Relaxed structures: Pm-3m LaAlO3(110) on P3221 SiO2(10-10)

4 cells of LaAlO3(110) on 3 of SiO2(10-10), with [1-10] along [0001]; the film is strained by +0.8% and −3.2% in the plane and +1.0% along its normal. The learned potential PET-MAD placed the film on the substrate, for up to three pairs of terminations. DFT then relaxed up to 6 Å on each side of the interface, with the rest of the substrate held and the rest of the film rigid, and the same atoms of each slab alone.

The strained slab of Pm-3m LaAlO3(110) alone (28 Al, 28 La and 84 O atoms), relaxed in r2SCAN+rVV10:
140
Lattice="0 5.3827 0 -14.622 0 0 0 0 32" pbc="T T F"
O -14.194 5.191 6.869
O -10.539 5.191 6.869
O -6.883 5.19 6.869
O -3.227 5.191 6.869
O -12.366 3.325 7.708
O -8.711 3.326 7.71
O -5.055 3.325 7.708
O -1.4 3.326 7.709
La -12.366 0.799 7.837
La -8.711 0.799 7.836
La -5.055 0.799 7.837
La -1.4 0.799 7.836
Al -14.194 3.686 7.925
Al -10.539 3.686 7.925
Al -6.883 3.686 7.925
Al -3.228 3.686 7.925
O -14.194 2.147 9.144
O -10.539 2.147 9.143
O -6.883 2.147 9.143
O -3.227 2.147 9.143
O -14.193 4.756 9.387
O -10.54 4.756 9.387
O -6.882 4.756 9.387
O -3.229 4.756 9.387
Al -14.194 0.806 10.593
O -12.367 0.83 10.589
Al -10.539 0.806 10.593
O -8.711 0.828 10.588
Al -6.883 0.806 10.593
O -5.056 0.83 10.589
Al -3.228 0.806 10.593
O -1.4 0.828 10.588
La -12.367 3.469 10.617
La -8.711 3.469 10.617
La -5.056 3.469 10.617
La -1.4 3.469 10.617
O -14.195 2.178 11.919
O -10.538 2.178 11.918
O -6.884 2.178 11.918
O -3.227 2.178 11.918
O -14.194 4.881 11.997
O -10.539 4.882 11.997
O -6.883 4.882 11.997
O -3.228 4.882 11.997
La -12.367 0.802 13.302
La -8.711 0.802 13.302
La -5.056 0.802 13.302
La -1.4 0.802 13.302
Al -14.194 3.493 13.302
O -12.367 3.493 13.302
Al -10.539 3.493 13.302
O -8.711 3.493 13.302
Al -6.883 3.493 13.302
O -5.056 3.493 13.302
Al -3.228 3.493 13.302
O -1.4 3.493 13.302
O -14.194 2.148 14.651
O -10.539 2.148 14.651
O -6.883 2.148 14.651
O -3.228 2.148 14.651
O -14.194 4.839 14.651
O -10.539 4.839 14.651
O -6.883 4.839 14.651
O -3.228 4.839 14.651
Al -14.194 0.802 15.999
O -12.367 0.802 15.999
Al -10.539 0.802 15.999
O -8.711 0.802 15.999
Al -6.883 0.802 15.999
O -5.056 0.802 15.999
Al -3.228 0.802 15.999
O -1.4 0.802 15.999
La -12.367 3.493 15.999
La -8.711 3.493 15.999
La -5.056 3.493 15.999
La -1.4 3.493 15.999
O -14.194 2.148 17.348
O -10.539 2.148 17.348
O -6.883 2.148 17.348
O -3.228 2.148 17.348
O -14.194 4.839 17.348
O -10.539 4.839 17.348
O -6.883 4.839 17.348
O -3.228 4.839 17.348
La -12.367 0.802 18.696
La -8.711 0.802 18.696
La -5.056 0.802 18.696
La -1.4 0.802 18.696
Al -14.194 3.493 18.696
O -12.367 3.493 18.696
Al -10.539 3.493 18.696
O -8.711 3.493 18.696
Al -6.883 3.493 18.696
O -5.056 3.493 18.696
Al -3.228 3.493 18.696
O -1.4 3.493 18.696
O -14.193 4.878 19.998
O -10.537 4.878 19.998
O -6.882 4.878 19.998
O -3.226 4.878 19.998
O -14.194 2.172 20.067
O -10.538 2.172 20.067
O -6.883 2.172 20.067
O -3.227 2.172 20.067
Al -14.193 0.808 21.396
O -12.365 0.824 21.397
Al -10.537 0.808 21.396
O -8.709 0.824 21.397
Al -6.882 0.808 21.396
O -5.054 0.824 21.397
Al -3.226 0.808 21.396
O -1.398 0.824 21.397
La -12.369 3.472 21.367
La -8.713 3.472 21.367
La -5.058 3.472 21.367
La -1.402 3.472 21.367
O -14.194 4.759 22.606
O -10.538 4.759 22.606
O -6.883 4.759 22.606
O -3.227 4.759 22.606
O -14.193 2.148 22.833
O -10.537 2.148 22.833
O -6.882 2.148 22.833
O -3.226 2.148 22.833
La -12.367 0.788 24.125
La -8.711 0.788 24.125
La -5.056 0.788 24.125
La -1.4 0.788 24.125
Al -14.193 3.68 24.067
Al -10.537 3.68 24.067
Al -6.882 3.68 24.067
Al -3.226 3.68 24.067
O -12.365 3.32 24.296
O -8.709 3.32 24.296
O -5.054 3.32 24.296
O -1.398 3.32 24.296
O -14.195 5.2 25.122
O -10.539 5.2 25.122
O -6.884 5.2 25.122
O -3.228 5.2 25.122

The interface (28 Al, 28 La, 174 O and 45 Si atoms), relaxed in r2SCAN+rVV10:
275
Lattice="0 5.3827 0 -14.622 0 0 0 0 53.76" pbc="T T F"
O -13.638 3.945 7.065
O -8.764 3.945 7.065
O -3.89 3.945 7.065
O -11.87 0.761 7.303
O -6.996 0.761 7.303
O -2.122 0.761 7.303
Si -13.154 5.165 7.854
Si -8.28 5.165 7.854
Si -3.406 5.165 7.854
Si -10.784 1.584 8.072
Si -5.91 1.584 8.072
Si -1.036 1.584 8.072
O -14.216 1.032 8.16
O -9.342 1.032 8.16
O -4.468 1.032 8.16
O -11.064 2.802 9.016
O -6.19 2.802 9.016
O -1.316 2.802 9.016
O -12.652 4.863 9.418
O -7.778 4.863 9.418
O -2.904 4.863 9.418
Si -11.986 3.586 10.114
Si -7.112 3.586 10.114
Si -2.238 3.586 10.114
O -12.996 2.469 10.689
O -8.122 2.469 10.689
O -3.248 2.469 10.689
O -11.05 4.16 11.3
O -6.176 4.16 11.3
O -1.302 4.16 11.3
O -10.09 1.18 11.823
O -5.216 1.18 11.823
O -0.342 1.18 11.823
Si -13.493 1.802 12.068
Si -8.619 1.802 12.068
Si -3.745 1.802 12.068
Si -11.053 0 12.369
Si -6.179 0 12.369
Si -1.305 0 12.369
O -12.53 0.604 12.595
O -7.656 0.604 12.595
O -2.782 0.604 12.595
O -13.515 2.984 13.163
O -8.641 2.984 13.163
O -3.767 2.984 13.163
O -10.51 4.779 13.761
O -5.636 4.779 13.761
O -0.762 4.779 13.761
Si -14.449 3.588 14.329
Si -9.575 3.588 14.329
Si -4.701 3.588 14.329
O -10.51 2.398 14.898
O -5.636 2.398 14.898
O -0.762 2.398 14.898
O -13.515 4.193 15.496
O -8.641 4.193 15.496
O -3.767 4.193 15.496
O -12.53 1.19 16.064
O -7.656 1.19 16.064
O -2.782 1.19 16.064
Si -11.053 1.794 16.29
Si -6.179 1.794 16.29
Si -1.305 1.794 16.29
Si -13.49 0 16.59
Si -8.616 0 16.59
Si -3.742 0 16.59
O -10.093 0.604 16.816
O -5.219 0.604 16.816
O -0.345 0.604 16.816
O -11.078 2.984 17.384
O -6.204 2.984 17.384
O -1.33 2.984 17.384
O -12.947 4.779 17.982
O -8.073 4.779 17.982
O -3.199 4.779 17.982
Si -12.012 3.588 18.55
Si -7.138 3.588 18.55
Si -2.264 3.588 18.55
O -12.947 2.398 19.119
O -8.073 2.398 19.119
O -3.199 2.398 19.119
O -11.078 4.193 19.717
O -6.204 4.193 19.717
O -1.33 4.193 19.717
O -10.093 1.19 20.285
O -5.219 1.19 20.285
O -0.345 1.19 20.285
Si -13.49 1.794 20.511
Si -8.616 1.794 20.511
Si -3.742 1.794 20.511
Si -11.053 0 20.811
Si -6.179 0 20.811
Si -1.305 0 20.811
O -12.53 0.604 21.037
O -7.656 0.604 21.037
O -2.782 0.604 21.037
O -13.515 2.984 21.605
O -8.641 2.984 21.605
O -3.767 2.984 21.605
O -5.787 4.669 22.187
O -10.558 4.761 22.207
O -0.727 4.751 22.203
Si -9.509 3.668 22.75
Si -4.614 3.721 22.747
Si -14.29 3.707 22.87
O -10.299 2.392 23.366
O -3.655 4.786 23.466
O -5.24 2.522 23.631
O -8.493 4.458 23.714
O -13.259 4.507 23.848
O -0.442 2.667 23.88
O -7.087 1.053 24.822
O -2.204 1.015 24.915
Si -10.604 1.929 24.873
Si -3.398 5.329 24.95
O -12.035 1.208 24.953
Si -5.702 1.859 25.021
Si -8.274 5.353 25.027
Si -0.867 1.859 25.234
Si -13.051 5.356 25.224
O -9.558 0.844 25.439
O -14.408 0.736 25.65
O -4.662 0.75 25.575
O -10.464 3.326 25.672
O -3.169 3.932 25.719
O -5.771 3.097 26.064
O -8.049 4.297 26.223
O -12.553 4.411 26.458
O -1.111 2.799 26.575
Si -2.542 3.466 27.13
Si -6.855 3.684 27.107
Si -11.122 3.839 27.062
O -3.182 2.315 28.113
O -7.091 2.442 28.15
O -10.873 2.543 28.062
O -2.846 4.769 28.092
O -10.554 4.995 28.074
O -6.565 4.906 28.16
O -14.205 5.379 28.619
La -8.711 0.944 29.418
La -5.009 1.009 29.418
La -12.344 1.005 29.453
La -1.39 0.99 29.466
O -1.302 3.501 29.613
Al -3.177 3.646 29.602
O -12.414 3.706 29.636
Al -10.547 3.709 29.571
Al -6.855 3.67 29.634
O -8.708 3.838 29.624
O -5.006 3.531 29.661
Al -14.182 3.879 29.691
O -14.124 2.182 30.729
O -10.454 2.329 30.819
O -6.931 2.274 30.823
O -6.805 5.047 30.838
O -10.59 5.082 30.822
O -3.195 5.086 30.775
O -3.186 2.352 30.926
O -14.218 4.872 31.171
O -8.693 0.915 32.18
Al -14.172 0.981 32.242
Al -10.518 0.985 32.201
Al -6.864 0.971 32.196
O -5.033 1.001 32.18
Al -3.205 0.987 32.212
La -12.344 3.668 32.246
La -8.7 3.679 32.223
La -5.027 3.658 32.23
O -12.338 1.026 32.253
O -1.383 1.008 32.268
La -1.388 3.644 32.264
O -6.875 2.331 33.546
O -14.178 2.406 33.516
O -3.223 4.983 33.529
O -10.475 2.324 33.56
O -3.236 2.295 33.608
O -10.52 5.006 33.556
O -6.852 5.02 33.564
O -14.159 5.114 33.691
La -12.346 0.98 34.924
La -8.69 0.98 34.924
La -5.035 0.98 34.924
La -1.379 0.98 34.924
Al -14.173 3.672 34.924
O -12.346 3.672 34.924
Al -10.518 3.672 34.924
O -8.69 3.672 34.924
Al -6.862 3.672 34.924
O -5.035 3.672 34.924
Al -3.207 3.672 34.924
O -1.379 3.672 34.924
O -14.173 2.326 36.273
O -10.518 2.326 36.273
O -6.862 2.326 36.273
O -3.207 2.326 36.273
O -14.173 5.017 36.273
O -10.518 5.017 36.273
O -6.862 5.017 36.273
O -3.207 5.017 36.273
Al -14.173 0.98 37.621
O -12.346 0.98 37.621
Al -10.518 0.98 37.621
O -8.69 0.98 37.621
Al -6.862 0.98 37.621
O -5.035 0.98 37.621
Al -3.207 0.98 37.621
O -1.379 0.98 37.621
La -12.346 3.672 37.621
La -8.69 3.672 37.621
La -5.035 3.672 37.621
La -1.379 3.672 37.621
O -14.173 2.326 38.97
O -10.518 2.326 38.97
O -6.862 2.326 38.97
O -3.207 2.326 38.97
O -14.173 5.017 38.97
O -10.518 5.017 38.97
O -6.862 5.017 38.97
O -3.207 5.017 38.97
La -12.346 0.98 40.318
La -8.69 0.98 40.318
La -5.035 0.98 40.318
La -1.379 0.98 40.318
Al -14.173 3.672 40.318
O -12.346 3.672 40.318
Al -10.518 3.672 40.318
O -8.69 3.672 40.318
Al -6.862 3.672 40.318
O -5.035 3.672 40.318
Al -3.207 3.672 40.318
O -1.379 3.672 40.318
O -14.172 5.056 41.62
O -10.516 5.056 41.62
O -6.861 5.056 41.62
O -3.205 5.056 41.62
O -14.173 2.351 41.689
O -10.517 2.351 41.689
O -6.862 2.351 41.689
O -3.206 2.351 41.689
Al -14.172 0.986 43.018
O -12.344 1.002 43.018
Al -10.516 0.986 43.018
O -8.688 1.002 43.018
Al -6.861 0.986 43.018
O -5.033 1.002 43.018
Al -3.205 0.986 43.018
O -1.377 1.002 43.018
La -12.348 3.651 42.989
La -8.692 3.651 42.989
La -5.037 3.651 42.989
La -1.381 3.651 42.989
O -14.173 4.937 44.228
O -10.517 4.937 44.228
O -6.862 4.937 44.228
O -3.206 4.937 44.228
O -14.172 2.326 44.455
O -10.516 2.326 44.455
O -6.861 2.326 44.455
O -3.205 2.326 44.455
La -12.346 0.967 45.747
La -8.69 0.967 45.747
La -5.035 0.967 45.747
La -1.379 0.967 45.747
Al -14.171 3.858 45.689
Al -10.516 3.858 45.689
Al -6.861 3.858 45.689
Al -3.205 3.858 45.689
O -12.344 3.498 45.918
O -8.688 3.498 45.918
O -5.033 3.498 45.918
O -1.377 3.498 45.918
O -14.174 5.378 46.743
O -10.518 5.378 46.743
O -6.863 5.378 46.743
O -3.207 5.378 46.743
